Relaxed point defects in CuLiP2S6 (P42/m)

Each is one defect in a periodic cell, named by the atoms that it adds and removes. Nearby atoms may have rearranged, and its site needn't be the most stable one. Unless it was free, the lattice is the bulk crystal's, which may come from another functional.

S in place of one Li atom (Cu8Li7P16S49, charge +1), loosely relaxed in r2SCAN:
80
Lattice="10.8556 0 0 0 10.8556 0 0 0 15.0997" pbc="T T T"
S 1.256 7.119 -0.001
S 1.223 1.595 0.085
S 9.707 9.098 0.065
S 9.928 3.836 0.185
P 5.632 2.835 1.292
P 5.409 8.108 1.395
P 10.81 2.475 1.482
P 0.038 8.037 1.451
S 4.454 1.456 2.109
S 9.535 1.265 2.401
S 6.719 4.061 2.438
S 9.78 6.642 2.398
S 4.219 6.813 2.362
S 1.125 9.334 2.524
S 6.594 9.305 2.49
S 1.231 3.554 2.845
Cu 5.56 0.141 3.583
S 2.154 1.871 3.559
Li 8.124 7.897 3.672
Li 8.102 2.676 3.813
Cu 5.391 5.396 3.763
Li 2.77 8.097 3.766
Cu 10.596 10.609 3.809
Cu 0.068 5.433 3.951
S 3.697 10.109 4.796
S 6.818 1.139 5.149
S 3.881 4.268 5.06
S 6.837 6.529 5.13
S 9.415 4.186 5.151
S 1.465 6.716 5.176
S 9.224 9.458 5.158
S 0.903 1.186 5.255
P 2.519 0.117 6.126
P 8.131 5.387 6.141
P 2.74 5.474 6.128
P 8.04 10.743 6.143
S 9.154 1.054 7.507
S 3.596 1.281 7.484
S 9.206 6.567 7.521
S 1.567 9.77 7.531
S 7.116 4.253 7.6
S 1.64 4.371 7.557
S 3.803 6.616 7.579
S 7.004 9.668 7.635
P 2.628 0.105 8.986
P 8.184 5.44 8.991
P 2.725 5.482 8.991
P 8.111 10.84 9.013
S 3.955 9.809 9.928
S 6.894 1.237 9.988
S 1.357 1.255 10.009
S 3.988 4.273 9.97
S 9.491 4.282 9.981
S 1.47 6.658 10.026
S 6.921 6.656 9.96
S 9.408 9.703 10.035
Cu 5.41 5.521 11.25
Cu 5.431 0.076 11.31
Li 2.757 2.731 11.329
Li 8.261 2.719 11.297
Li 2.729 8.24 11.315
Cu 10.806 0.056 11.387
Cu 0.058 5.447 11.356
Li 8.19 8.114 11.369
S 6.678 4.067 12.466
S 4.233 6.912 12.628
S 6.605 9.434 12.599
S 4.312 1.507 12.696
S 1.252 4.007 12.726
S 9.709 6.822 12.724
S 1.148 9.449 12.691
S 9.705 1.494 12.806
P 5.56 2.826 13.556
P 5.432 8.175 13.624
P 0.101 2.742 13.741
P 0.025 8.126 13.692
S 6.836 1.872 14.943
S 4.483 3.931 15.004
S 6.581 7.11 15.05
S 4.32 9.239 15.079

S in place of one Li atom (Cu8Li7P16S49, charge -1), loosely relaxed in r2SCAN:
80
Lattice="10.8556 0 0 0 10.8556 0 0 0 15.0997" pbc="T T T"
S 1.122 7.056 0.008
S 6.578 7.176 0.011
P 0.011 2.822 1.396
P 5.481 2.805 1.41
P 10.837 8.159 1.414
P 5.395 8.25 1.396
S 1.202 4.085 2.305
S 6.761 4.112 2.273
S 9.675 1.539 2.416
S 4.262 6.956 2.405
S 1.173 9.446 2.387
S 6.547 9.541 2.412
S 4.28 1.735 2.532
S 9.69 6.914 2.475
Cu 5.639 5.574 3.61
Cu 5.396 0.146 3.738
Li 8.057 8.18 3.676
Cu 10.761 10.837 3.674
Li 8.086 2.757 3.753
Cu 0.091 5.436 3.766
Li 2.624 8.088 3.759
S 4.155 4.442 4.909
S 2.257 2.462 4.993
S 3.859 9.734 4.985
S 9.311 9.658 5.049
S 9.424 4.281 5.051
S 6.913 6.686 5.133
S 6.828 1.214 5.166
S 1.476 6.593 5.207
S 1.019 0.9 5.443
P 2.891 5.42 6.072
P 8.181 5.453 6.085
P 8.09 10.835 6.115
P 2.586 10.628 6.227
S 1.962 4.096 7.441
S 3.605 1.034 7.533
S 7.114 4.277 7.496
S 9.25 6.556 7.545
S 7.052 9.655 7.537
S 9.193 1.074 7.565
S 3.899 6.552 7.578
S 1.722 9.361 7.693
P 2.781 5.393 8.938
P 8.154 5.41 8.946
P 2.698 10.681 9.035
P 8.098 10.81 8.976
S 6.837 1.174 9.944
S 1.433 6.56 9.9
S 6.872 6.602 9.93
S 1.417 1.03 10.004
S 9.396 4.228 9.977
S 9.348 9.629 10.005
S 3.999 4.256 10.071
S 4.035 9.613 10.076
Cu 5.446 0.03 11.348
Li 2.688 2.654 11.26
Li 8.138 2.669 11.298
Cu 0.021 5.413 11.28
Cu 5.489 5.439 11.331
Li 2.694 8.035 11.301
Li 8.111 8.083 11.337
Cu 10.813 10.777 11.352
S 9.652 1.394 12.649
S 4.262 1.479 12.647
S 1.158 3.931 12.593
S 6.665 3.987 12.637
S 9.678 6.824 12.647
S 1.179 9.348 12.645
S 4.3 6.88 12.661
S 6.645 9.442 12.654
P 10.821 2.698 13.64
P 5.46 2.741 13.654
P 10.843 8.101 13.66
P 5.436 8.197 13.653
S 4.317 3.828 15.049
S 9.643 3.769 15.005
S 4.25 9.276 15.036
S 1.133 1.696 15.082
S 6.589 1.673 15.062
S 9.689 9.191 15.062

S in place of one Cu atom (Cu7Li8P16S49, charge +1), loosely relaxed in r2SCAN:
80
Lattice="10.8556 0 0 0 10.8556 0 0 0 15.0997" pbc="T T T"
S 6.608 7.057 0.078
S 4.377 9.25 0.105
P 10.657 2.5 1.26
P 5.494 2.78 1.381
P 10.729 7.859 1.354
P 5.497 8.137 1.511
S 9.278 1.234 1.904
S 9.528 6.452 2.163
S 4.341 1.438 2.35
S 6.63 4.036 2.443
S 4.273 6.9 2.501
S 0.882 3.516 2.628
S 0.724 9.103 2.612
S 6.722 9.347 2.566
Li 8.296 2.716 3.589
Cu 5.581 0.08 3.717
Cu 10.729 5.293 3.715
Li 8.518 8.034 3.653
Li 2.578 8.085 3.672
Li 2.764 2.572 3.766
Cu 5.456 5.459 3.824
S 10.799 0.812 4.424
S 3.771 9.882 4.847
S 1.403 6.464 4.98
S 6.985 6.681 5.043
S 6.851 1.379 5.087
S 3.998 4.182 5.067
S 9.37 4.187 5.225
S 9.655 10.155 5.234
S 1.348 1.443 5.831
P 2.697 5.36 6.047
P 8.121 5.454 6.142
P 8.1 0.355 6.23
P 2.766 10.785 6.274
S 3.76 6.573 7.41
S 7.192 9.796 7.439
S 1.653 4.277 7.547
S 3.912 1.004 7.625
S 6.948 4.426 7.569
S 9.195 6.604 7.557
S 1.812 9.521 7.626
S 9.07 1.459 7.706
P 2.725 5.478 8.909
P 8.145 0.056 9.039
P 8.09 5.504 8.99
P 2.802 10.734 9.099
S 4.023 4.351 9.936
S 1.444 6.655 9.904
S 9.465 9.706 9.911
S 1.51 1.095 9.993
S 9.34 4.268 9.954
S 6.871 6.727 10.006
S 6.801 1.107 10.065
S 4.068 9.578 10.102
Li 2.826 2.707 11.226
Cu 0.045 5.394 11.209
Li 8.095 2.747 11.314
Cu 5.399 5.556 11.315
Cu 0.011 10.823 11.336
Li 2.704 8.062 11.391
Li 8.207 8.18 11.354
Cu 5.43 10.8 11.484
S 1.257 3.947 12.515
S 9.683 1.471 12.569
S 6.546 4.029 12.579
S 9.711 6.781 12.574
S 4.22 1.446 12.708
S 1.168 9.367 12.66
S 4.258 6.893 12.774
S 6.673 9.393 12.757
P 0.062 2.719 13.55
P 5.412 2.769 13.642
P 0.01 8.04 13.622
P 5.47 8.145 13.765
S 1.152 1.613 14.99
S 6.656 1.778 15.025
S 9.83 3.851 14.952
S 1.201 7.006 15.035
S 9.657 9.01 15.035
S 4.293 3.832 15.097

Li in place of one S atom (Cu8Li9P16S47, charge +1), loosely relaxed in r2SCAN:
80
Lattice="10.8556 0 0 0 10.8556 0 0 0 15.0997" pbc="T T T"
S 1.092 1.642 0.037
S 9.738 3.826 0.027
S 6.354 6.959 0.012
S 4.252 3.882 0.057
S 6.684 1.963 0.151
P 5.219 8.034 1.434
P 10.801 8.145 1.422
P 10.835 2.731 1.463
P 5.429 2.973 1.692
S 6.421 9.475 2.258
S 6.763 4.34 2.384
S 1.133 9.454 2.38
S 9.626 1.509 2.498
S 1.205 3.971 2.464
S 9.653 6.896 2.483
S 4.131 6.85 2.576
Li 8.087 8.242 3.713
Cu 10.817 0.016 3.768
Li 2.743 2.699 3.784
Li 8.056 2.852 3.776
Cu 10.85 5.409 3.777
Li 2.53 8.159 3.806
Cu 5.499 5.482 3.869
Cu 5.609 10.396 4.099
S 1.491 1.139 5.083
S 6.812 1.154 5.078
S 4.028 4.233 5.092
S 9.358 4.319 5.135
S 9.395 9.698 5.127
S 1.418 6.554 5.159
S 6.857 6.766 5.197
S 3.9 9.525 5.195
P 8.117 0.019 6.13
P 2.73 5.386 6.122
P 8.126 5.531 6.151
P 2.706 10.827 6.172
S 9.126 1.216 7.539
S 1.702 4.204 7.536
S 3.785 1.127 7.562
S 7.057 4.374 7.558
S 3.784 6.52 7.56
S 9.217 6.625 7.596
S 1.616 9.75 7.621
S 7.075 9.738 7.571
P 2.704 0.039 9.034
P 8.116 0.05 9.002
P 2.737 5.355 8.981
P 8.134 5.478 9.004
S 1.457 1.241 10.037
S 6.838 1.207 10.027
S 4.014 4.17 9.977
S 9.38 4.254 9.986
S 1.441 6.53 9.96
S 6.861 6.662 10.009
S 9.411 9.741 9.994
S 3.967 9.715 10.053
Cu 5.426 5.402 11.271
Cu 10.846 5.396 11.326
Li 2.6 8.167 11.255
Li 8.122 8.219 11.334
Cu 5.409 0.051 11.389
Cu 10.846 0.058 11.357
Li 2.783 2.678 11.439
Li 8.106 2.765 11.362
S 4.131 6.806 12.535
S 9.651 6.884 12.603
S 9.646 1.483 12.691
S 1.189 3.989 12.683
S 6.626 4.098 12.709
S 1.152 9.432 12.691
S 6.478 9.378 12.783
S 4.35 1.471 12.86
P 5.252 8.004 13.635
P 10.807 8.138 13.647
P 10.849 2.74 13.691
P 5.462 2.883 13.799
Li 5.937 10.617 14.902
S 1.051 7.048 15.094
S 4.023 9.029 15.065
S 9.634 9.172 15.081

Li in place of one S atom (Cu8Li9P16S47, charge -1), loosely relaxed in r2SCAN:
80
Lattice="10.8556 0 0 0 10.8556 0 0 0 15.0997" pbc="T T T"
S 1.119 7.07 -0.001
S 4.259 9.185 0
P 5.298 2.651 1.438
P 5.408 8.135 1.44
P 10.846 8.141 1.433
P 0.368 2.467 1.518
S 4.14 1.349 2.442
S 6.438 3.963 2.412
S 4.2 6.884 2.428
S 1.16 9.434 2.428
S 6.599 9.417 2.412
S 9.717 1.464 2.549
S 9.67 6.887 2.453
S 1.261 4.002 2.607
Li 8.181 2.786 3.68
Cu 10.847 5.432 3.791
Cu 5.354 5.46 3.783
Li 2.707 8.198 3.772
Li 8.17 8.193 3.772
Cu 5.4 10.82 3.776
Cu 10.77 10.799 3.823
Li 2.74 2.754 3.869
S 6.882 1.196 5.021
S 1.485 1.097 5.067
S 9.373 4.308 5.131
S 1.431 6.678 5.102
S 6.84 6.657 5.054
S 3.995 4.3 5.199
S 4.044 9.615 5.167
S 9.401 9.644 5.232
P 8.097 0.034 6.113
P 2.692 5.514 6.122
P 8.088 5.491 6.11
P 2.745 10.824 6.117
S 3.776 1.146 7.548
S 1.609 4.391 7.547
S 6.996 4.381 7.549
S 3.74 6.675 7.545
S 1.667 9.698 7.544
S 6.97 9.814 7.547
S 9.097 1.224 7.551
S 9.107 6.668 7.55
P 8.095 0.031 8.986
P 2.693 5.517 8.971
P 8.089 5.491 8.989
P 2.746 10.821 8.975
S 3.995 4.304 9.896
S 4.045 9.611 9.925
S 9.398 9.638 9.863
S 1.486 1.09 10.029
S 9.372 4.307 9.968
S 1.431 6.683 9.988
S 6.84 6.656 10.046
S 6.879 1.192 10.079
Li 2.741 2.751 11.22
Cu 10.849 5.436 11.301
Cu 5.347 5.466 11.314
Li 2.704 8.203 11.324
Li 8.167 8.194 11.329
Cu 5.391 10.819 11.321
Cu 10.766 10.793 11.269
Li 8.173 2.79 11.413
S 9.716 1.466 12.534
S 1.264 4.003 12.48
S 9.672 6.888 12.642
S 4.134 1.347 12.657
S 6.431 3.962 12.681
S 4.195 6.887 12.671
S 1.16 9.439 12.672
S 6.595 9.419 12.686
P 0.365 2.47 13.565
P 5.293 2.651 13.658
P 5.405 8.138 13.658
P 10.847 8.143 13.663
Li 2.181 1.408 15.081
S 6.49 1.661 15.097
S 10.142 3.476 15.094
S 4.011 3.581 15.098
S 6.534 7.069 15.098
S 9.713 9.212 15.098

Li in place of one S atom (Cu8Li9P16S47, charge -3), relaxed in r2SCAN:
80
Lattice="10.8556 0 0 0 10.8556 0 0 0 15.0997" pbc="T T T"
S 4.122 3.855 0.02
S 1.253 7.21 0.042
S 9.654 9.123 0.024
S 6.315 1.665 0.075
S 1.736 1.08 1.064
P 10.673 7.918 1.464
S 3.884 9.839 1.465
P 0.352 2.412 1.586
P 5.264 2.822 1.6
P 5.288 8.435 1.711
S 9.534 6.422 2.151
S 6.687 4.1 2.3
S 9.633 1.456 2.504
S 6.884 9.352 2.638
S 4.397 6.912 2.71
S 1.299 3.769 2.767
Li 2.972 2.013 2.95
S 0.594 9.056 2.877
Li 2.834 8.484 3.386
Li 8.141 2.829 3.718
Cu 0.008 5.357 3.728
Cu 5.577 5.338 3.833
Li 8.445 7.935 3.759
Cu 10.658 0.16 3.997
Cu 5.811 10.384 4.272
S 1.678 1.089 4.899
S 1.54 6.607 4.913
S 4.025 4.151 5.021
S 6.968 6.608 5.143
S 6.865 1.278 5.214
S 9.458 4.238 5.201
S 4.053 9.486 5.256
S 9.37 9.715 5.339
P 2.76 5.392 5.929
P 2.792 10.805 6.099
P 8.192 5.433 6.189
P 8.099 0.086 6.263
S 1.67 4.297 7.411
S 3.789 6.596 7.369
S 3.79 1.176 7.51
S 1.611 9.781 7.522
S 7.08 4.334 7.613
S 9.23 6.605 7.62
S 9.179 1.239 7.657
S 6.981 9.851 7.681
P 2.726 5.478 8.803
P 2.7 0.061 8.951
P 8.101 0.108 9.099
P 8.143 5.479 9.057
S 1.431 6.691 9.744
S 4.016 4.332 9.823
S 1.432 1.229 9.955
S 9.352 9.703 10.024
S 3.956 9.755 9.982
S 6.868 1.359 10.05
S 9.4 4.308 10.077
S 6.872 6.652 10.064
Li 2.758 2.833 11.207
Cu 0.12 5.507 11.207
Li 2.597 8.177 11.232
Cu 10.815 0.045 11.282
Cu 5.399 0.146 11.28
Cu 5.312 5.529 11.324
Li 8.125 2.848 11.498
Li 8.1 8.18 11.457
S 9.76 1.594 12.512
S 1.316 4.119 12.466
S 4.11 6.994 12.53
S 6.522 9.501 12.524
S 9.835 6.956 12.593
S 4.115 1.477 12.669
S 6.414 4.002 12.678
S 1.205 9.552 12.714
P 0.531 2.471 13.488
P 4.954 8.605 13.549
P 0.061 8.209 13.707
P 5.257 2.772 13.761
Li 3.111 10.539 14.318
S 10.33 3.455 15.092
S 6.095 7.597 15.071

Li in place of one S atom (Cu8Li9P16S47, charge -2, atomic moments summing to 0.7 μB), relaxed in r2SCAN:
80
Lattice="10.8556 0 0 0 10.8556 0 0 0 15.0997" pbc="T T T"
S 4.154 3.854 0.011
S 9.672 9.101 0.001
S 6.35 1.654 0.086
S 10.142 3.693 0.055
S 1.28 7.19 0.054
S 1.463 1.204 0.656
S 3.842 9.909 1.431
P 10.703 7.942 1.467
P 0.222 2.484 1.568
P 5.271 2.81 1.601
P 5.271 8.516 1.713
S 9.574 6.462 2.204
S 6.663 4.102 2.323
S 9.562 1.477 2.484
Li 2.955 1.741 2.641
S 1.319 3.698 2.744
S 4.392 6.973 2.69
S 6.856 9.434 2.655
S 0.632 9.145 2.818
Li 2.831 8.519 3.415
Cu 0.075 5.347 3.729
Li 8.086 2.829 3.769
Cu 5.557 5.387 3.828
Li 8.4 7.975 3.771
Cu 10.653 0.213 3.97
Cu 5.801 10.411 4.328
S 1.733 1.089 4.798
S 1.522 6.64 4.948
S 3.989 4.196 4.993
S 9.473 4.226 5.181
S 6.976 6.6 5.171
S 6.851 1.294 5.284
S 4.057 9.474 5.294
S 9.381 9.754 5.316
P 2.752 5.418 5.944
P 2.78 10.811 6.077
P 8.212 5.409 6.187
P 8.117 0.099 6.29
S 1.664 4.299 7.413
S 3.789 6.593 7.413
S 3.735 1.214 7.496
S 1.554 9.83 7.496
S 7.112 4.281 7.609
S 9.262 6.549 7.639
S 9.213 1.238 7.68
S 7.036 9.83 7.714
P 2.734 5.444 8.817
P 2.66 0.091 8.929
P 8.131 0.116 9.124
P 8.173 5.41 9.054
S 4.009 4.285 9.844
S 1.456 6.655 9.796
S 1.403 1.276 9.946
S 3.923 9.794 9.96
S 6.889 1.366 10.068
S 9.437 4.226 10.069
S 6.915 6.582 10.075
S 9.384 9.748 10.096
Li 2.757 2.793 11.237
Cu 0.095 5.515 11.205
Li 2.681 8.131 11.22
Cu 0.039 0.082 11.347
Cu 5.395 0.153 11.269
Cu 5.342 5.477 11.326
Li 8.136 8.138 11.428
Li 8.182 2.769 11.544
S 6.514 9.444 12.441
S 1.291 4.111 12.527
S 4.141 6.916 12.567
S 9.832 6.906 12.628
S 4.117 1.452 12.696
S 9.795 1.493 12.721
S 6.45 3.95 12.671
S 1.247 9.485 12.694
P 4.983 8.561 13.521
P 0.296 2.721 13.609
P 0.088 8.168 13.713
P 5.287 2.746 13.772
Li 3.266 10.348 14.214
S 6.149 7.691 15.094

Li in place of one P atom (Cu8Li9P15S48, charge -4), loosely relaxed in r2SCAN:
80
Lattice="10.8556 0 0 0 10.8556 0 0 0 15.0997" pbc="T T T"
S 1.038 6.994 0.036
S 6.595 7.105 0
S 4.258 9.172 0
S 9.828 9.34 0.029
S 6.656 1.723 0.104
S 4.238 3.705 0.107
Li 10.825 2.649 1.376
P 5.446 2.708 1.534
P 5.427 8.137 1.45
P 0.004 8.166 1.466
S 9.349 0.952 2.262
S 1.401 4.332 2.32
S 4.251 6.813 2.386
S 6.607 9.461 2.38
S 9.642 6.97 2.506
S 1.238 9.344 2.508
S 4.267 1.459 2.567
S 6.616 3.956 2.58
Li 8.344 2.472 3.6
Li 2.553 2.918 3.629
Cu 0.244 5.539 3.709
Cu 10.612 10.747 3.697
Cu 5.411 5.451 3.821
Li 2.709 8.011 3.769
Li 8.161 8.289 3.774
Cu 5.468 10.831 3.824
S 9.44 4.38 4.945
S 1.409 1.07 4.95
S 6.848 6.682 5.105
S 4.001 9.619 5.099
S 6.943 1.126 5.165
S 3.926 4.309 5.161
S 1.402 6.74 5.315
S 9.467 9.554 5.335
P 8.15 5.445 6.024
P 2.693 10.847 6.022
P 2.69 5.494 6.184
P 8.171 10.795 6.195
S 3.754 1.163 7.47
S 7.08 4.273 7.489
S 9.167 6.571 7.522
S 1.675 9.71 7.521
S 9.206 1.112 7.623
S 1.646 4.324 7.606
S 3.831 6.555 7.657
S 7.02 9.733 7.66
P 2.741 0.004 8.937
P 8.102 5.421 8.943
P 2.71 5.45 9.055
P 8.142 10.833 9.062
S 6.802 6.598 9.942
S 4.054 9.689 9.926
S 1.476 1.113 10.006
S 9.379 4.313 10.001
S 1.443 6.682 9.997
S 9.409 9.596 9.997
S 6.926 1.205 10.072
S 3.929 4.219 10.059
Cu 5.446 0.013 11.33
Cu 5.395 5.414 11.331
Cu 10.841 5.5 11.335
Li 8.101 8.101 11.316
Li 2.762 8.178 11.306
Cu 0.005 10.783 11.331
Li 2.689 2.615 11.478
Li 8.174 2.813 11.47
S 9.694 1.445 12.474
S 1.164 3.985 12.474
S 1.227 9.35 12.647
S 4.319 1.396 12.745
S 6.544 4.03 12.732
S 4.239 6.871 12.672
S 9.631 6.932 12.664
S 6.603 9.4 12.663
P 0.004 2.715 13.687
P 5.423 8.137 13.676
P -0.001 8.151 13.697
P 5.439 2.712 13.771
S 1.286 1.594 14.695
S 9.586 3.832 14.711

Li in place of one P atom (Cu8Li9P15S48, charge -3, atomic moments summing to 0.7 μB), loosely relaxed in r2SCAN:
80
Lattice="10.8556 0 0 0 10.8556 0 0 0 15.0997" pbc="T T T"
S 1.081 7.028 0
S 6.593 7.104 0
S 6.642 1.702 0.07
S 4.256 3.729 0.07
Li 0.014 2.58 1.377
P 5.424 8.138 1.442
P 0.009 8.169 1.429
P 5.447 2.713 1.5
S 9.356 0.97 2.324
S 1.395 4.357 2.328
S 4.256 6.828 2.407
S 6.593 9.447 2.402
S 4.269 1.46 2.532
S 6.614 3.964 2.543
S 9.649 6.97 2.472
S 1.228 9.351 2.481
Li 8.317 2.516 3.621
Li 2.533 2.859 3.619
Cu 0.24 5.522 3.708
Cu 10.618 10.774 3.727
Cu 5.421 5.438 3.82
Li 2.708 8.044 3.774
Li 8.157 8.259 3.773
Cu 5.453 10.845 3.824
S 1.404 1.087 4.998
S 9.433 4.356 4.988
S 3.906 4.286 5.124
S 6.857 6.656 5.116
S 3.992 9.644 5.116
S 6.932 1.14 5.16
S 1.399 6.724 5.294
S 9.453 9.559 5.319
P 2.692 0.001 6.062
P 8.153 5.438 6.059
P 2.683 5.464 6.174
P 8.164 10.813 6.191
S 3.751 1.18 7.496
S 7.097 4.254 7.491
S 9.183 6.579 7.536
S 1.661 9.713 7.537
S 9.212 1.138 7.608
S 1.638 4.284 7.593
S 3.808 6.544 7.616
S 7.036 9.732 7.636
P 2.728 0.019 8.95
P 8.118 5.415 8.946
P 8.144 0.001 9.041
P 2.702 5.422 9.031
S 6.814 6.587 9.939
S 4.032 9.699 9.937
S 1.465 1.138 10.01
S 6.909 1.217 10.041
S 3.944 4.211 10.03
S 9.387 4.298 10.002
S 1.442 6.639 9.995
S 9.405 9.641 10.007
Cu 5.451 0.02 11.32
Cu 5.398 5.403 11.323
Li 8.1 8.115 11.305
Li 2.755 8.159 11.298
Li 8.17 2.79 11.447
Cu 10.839 5.474 11.362
Cu 10.845 10.827 11.366
Li 2.688 2.647 11.464
S 1.176 3.997 12.542
S 9.679 1.464 12.554
S 1.214 9.353 12.623
S 4.316 1.413 12.717
S 6.563 4.025 12.716
S 4.247 6.87 12.661
S 9.63 6.932 12.654
S 6.598 9.403 12.656
P 0.036 2.705 13.735
P 5.444 2.714 13.745
P 5.424 8.139 13.672
P 10.852 8.155 13.679
S 1.308 1.558 14.736
S 9.649 3.823 14.826
S 4.257 9.175 15.097
S 9.793 9.314 15.097

Cu in place of one S atom (Cu9Li8P16S47, charge +1), loosely relaxed in r2SCAN:
80
Lattice="10.8556 0 0 0 10.8556 0 0 0 15.0997" pbc="T T T"
S 4.001 3.581 0.002
S 4.28 9.16 0.007
S 9.726 9.182 0.001
P 0.225 2.841 1.399
P 5.447 8.125 1.437
P 10.853 8.113 1.436
P 5.286 2.568 1.469
S 9.907 1.432 2.243
S 6.476 3.884 2.372
S 4.268 6.832 2.416
S 9.628 6.853 2.417
S 6.608 9.412 2.449
S 4.104 1.325 2.485
S 1.251 4.149 2.543
S 1.176 9.361 2.461
Li 8.224 2.64 3.615
Cu 10.85 0.018 3.741
Cu 5.416 5.383 3.762
Cu 10.803 5.518 3.845
Li 2.773 8.129 3.756
Li 8.149 8.155 3.804
Cu 5.407 10.822 3.81
Li 2.701 2.736 3.85
S 1.451 1.154 5.11
S 6.883 1.217 5.059
S 9.417 4.185 5.109
S 6.885 6.546 5.078
S 1.474 6.628 5.099
S 9.42 9.718 5.117
S 4.01 4.232 5.161
S 4.003 9.631 5.159
P 8.136 0.049 6.108
P 2.725 5.429 6.12
P 8.134 5.37 6.111
P 2.715 10.831 6.123
S 3.758 1.135 7.549
S 7.068 4.239 7.548
S 1.644 4.306 7.546
S 3.756 6.6 7.542
S 1.64 9.699 7.547
S 7.073 9.771 7.545
S 9.168 1.2 7.554
S 9.177 6.522 7.55
P 8.128 0.046 8.992
P 2.726 5.433 8.966
P 8.129 5.374 8.985
P 2.714 10.829 8.972
S 4.013 4.239 9.928
S 4 9.63 9.939
S 1.446 1.15 9.985
S 6.869 1.213 10.038
S 9.409 4.189 9.99
S 1.477 6.634 9.987
S 6.878 6.55 10.018
S 9.407 9.714 9.986
Li 2.698 2.743 11.231
Cu 10.799 5.532 11.233
Cu 5.402 5.396 11.337
Li 2.762 8.139 11.343
Li 8.131 8.161 11.301
Cu 5.388 10.829 11.298
Cu 10.843 0.017 11.352
Li 8.197 2.654 11.467
S 1.229 4.147 12.536
S 4.085 1.339 12.62
S 1.174 9.377 12.643
S 6.464 3.892 12.724
S 4.256 6.84 12.686
S 9.633 6.862 12.672
S 6.594 9.42 12.657
S 9.87 1.438 12.83
P 5.277 2.579 13.635
P 0.19 2.841 13.672
P 5.438 8.13 13.668
P 10.853 8.121 13.663
S 6.396 1.535 15.095
Cu 1.942 2.519 15.051
S 9.868 3.867 15.095
S 1.145 7.069 15.097
S 6.61 7.099 15.097

Cu in place of one S atom (Cu9Li8P16S47, charge -1), loosely relaxed in r2SCAN:
80
Lattice="10.8556 0 0 0 10.8556 0 0 0 15.0997" pbc="T T T"
Cu 2.009 2.185 -0.001
S 1.119 7.05 -0.001
S 6.565 7.078 -0.001
S 4.287 9.189 -0.001
P 5.425 8.13 1.437
P 10.842 8.117 1.434
P 0.382 2.617 1.511
P 5.265 2.553 1.461
S 6.415 3.925 2.349
S 9.788 1.468 2.449
S 4.212 6.866 2.405
S 9.639 6.872 2.442
S 1.163 9.392 2.434
S 6.617 9.401 2.427
S 4.151 1.296 2.537
S 1.223 4.08 2.699
Li 8.203 2.766 3.615
Cu 5.361 5.418 3.751
Li 2.726 8.169 3.761
Li 8.171 8.173 3.793
Cu 5.445 10.779 3.83
Cu 10.805 10.819 3.782
Li 2.728 2.749 3.867
Cu 10.8 5.506 3.871
S 6.916 1.206 5.025
S 6.821 6.627 5.043
S 1.499 1.083 5.069
S 9.351 4.283 5.138
S 1.423 6.719 5.146
S 3.975 4.304 5.18
S 4.055 9.58 5.184
S 9.426 9.664 5.195
P 8.136 0.043 6.108
P 2.689 5.52 6.124
P 8.056 5.459 6.11
P 2.754 10.799 6.117
S 3.781 1.123 7.548
S 9.151 1.221 7.549
S 1.617 4.382 7.547
S 6.958 4.351 7.548
S 9.075 6.632 7.549
S 3.759 6.657 7.549
S 1.667 9.681 7.544
S 7.016 9.818 7.544
P 8.136 0.039 8.984
P 2.688 5.519 8.971
P 8.056 5.457 8.987
P 2.754 10.796 8.974
S 3.973 4.302 9.916
S 1.421 6.718 9.949
S 4.055 9.576 9.906
S 9.425 9.655 9.894
S 1.498 1.074 10.027
S 9.35 4.28 9.958
S 6.918 1.199 10.072
S 6.82 6.624 10.054
Li 2.727 2.744 11.225
Cu 10.798 5.503 11.226
Cu 5.354 5.419 11.346
Li 2.724 8.171 11.333
Li 8.169 8.173 11.304
Cu 5.44 10.774 11.264
Cu 10.793 10.812 11.309
Li 8.199 2.766 11.481
S 1.225 4.076 12.392
S 4.151 1.295 12.556
S 9.788 1.468 12.642
S 6.413 3.926 12.747
S 4.21 6.868 12.692
S 9.64 6.871 12.654
S 1.161 9.393 12.662
S 6.615 9.401 12.67
P 0.385 2.614 13.581
P 5.264 2.553 13.634
P 5.423 8.131 13.661
P 10.842 8.118 13.662
S 6.434 1.562 15.098
S 3.881 3.404 15.096
S 10.121 3.632 15.095
S 9.718 9.193 15.097

Cu in place of one S atom (Cu9Li8P16S47, charge -3), loosely relaxed in r2SCAN:
80
Lattice="10.8556 0 0 0 10.8556 0 0 0 15.0997" pbc="T T T"
S 4.472 9.315 0.012
S 10.166 3.629 0.091
Cu 2.035 2.305 0.269
S 3.48 3.848 1.059
P 0.089 8.154 1.371
P 5.583 8.183 1.419
P 0.161 2.35 1.59
P 5.097 2.745 1.571
S 9.525 1.015 2.18
S 9.641 6.874 2.222
S 4.363 6.891 2.333
S 4.267 1.131 2.506
S 1.23 9.31 2.517
S 6.784 9.366 2.484
S 6.445 3.807 2.688
S 0.512 3.544 3.246
Li 2.747 2.833 3.333
Li 8.332 2.549 3.579
Li 2.818 8.034 3.733
Cu 5.417 5.495 3.827
Cu 10.676 5.636 3.77
Li 8.214 8.008 3.836
Cu 10.747 10.743 3.752
Cu 5.546 10.721 3.862
S 1.528 1.05 4.931
S 3.845 4.295 5.028
S 6.983 1.118 5.098
S 9.137 4.429 5.08
S 1.338 6.7 5.066
S 4.066 9.505 5.146
S 6.653 6.786 5.241
S 9.467 9.543 5.231
P 2.584 5.456 6.039
P 2.727 10.738 6.007
P 7.91 5.536 6.182
P 8.186 10.784 6.157
S 3.752 1.088 7.425
S 3.662 6.603 7.45
S 1.524 4.336 7.494
S 1.63 9.65 7.475
S 9.233 1.108 7.569
S 9.088 6.603 7.58
S 7.08 9.712 7.606
S 6.902 4.371 7.651
P 2.598 5.507 8.913
P 2.722 10.795 8.873
P 8.031 5.503 9.043
P 8.198 10.825 9.037
S 4.037 9.616 9.83
S 1.473 1.128 9.878
S 3.902 4.413 9.943
S 1.341 6.748 9.865
S 9.308 4.339 10.046
S 6.819 6.788 9.993
S 9.507 9.629 9.979
S 7.002 1.17 10.095
Cu 5.364 0.03 11.224
Li 2.727 2.697 11.235
Li 2.847 8.036 11.233
Cu 0.089 0 11.308
Cu 10.836 5.52 11.26
Cu 5.438 5.561 11.296
Li 8.224 8.157 11.352
Li 8.355 2.616 11.56
S 6.452 3.782 12.224
S 1.271 4.108 12.443
S 1.328 9.342 12.528
S 6.595 9.413 12.534
S 4.082 1.305 12.555
S 9.717 6.903 12.713
S 9.985 1.414 12.776
S 4.265 6.849 12.784
P 4.967 2.982 13.445
P 0.133 8.166 13.609
P 5.497 8.175 13.646
P 0.534 2.656 13.709
S 6.218 2.137 15.007
S 9.962 9.357 15.027
S 1.277 7.122 15.063
S 6.729 7.17 15.051
